Relaxed structures: LiZn4PBi2

Hydrostatic pressure was applied to LiZn4PBi2. The atoms and the lattice relaxed at each pressure.

LiZn4PBi2 (P4/mmm), at 1.5 GPa, relaxed in PBEsol (VASP):
{"group": "P4/mmm", "cell": {"a": 4.202, "c": 11.496}, "sites": [["Bi", "2h", 0.5, 0.5, 0.2698], ["Li", "1d", 0.5, 0.5, 0.5], ["P", "1a", 0, 0, 0], ["Zn", "4i", 0, 0.5, 0.1215]]}

LiZn4PBi2 (P4/mmm), at 3 GPa, relaxed in PBEsol (VASP):
{"group": "P4/mmm", "cell": {"a": 4.141, "c": 11.421}, "sites": [["Bi", "2h", 0.5, 0.5, 0.2728], ["Li", "1d", 0.5, 0.5, 0.5], ["P", "1a", 0, 0, 0], ["Zn", "4i", 0, 0.5, 0.1225]]}

LiZn4PBi2 (P4/mmm), at 4.5 GPa, relaxed in PBEsol (VASP):
{"group": "P4/mmm", "cell": {"a": 4.086, "c": 11.366}, "sites": [["Bi", "2h", 0.5, 0.5, 0.2755], ["Li", "1d", 0.5, 0.5, 0.5], ["P", "1a", 0, 0, 0], ["Zn", "4i", 0, 0.5, 0.1233]]}
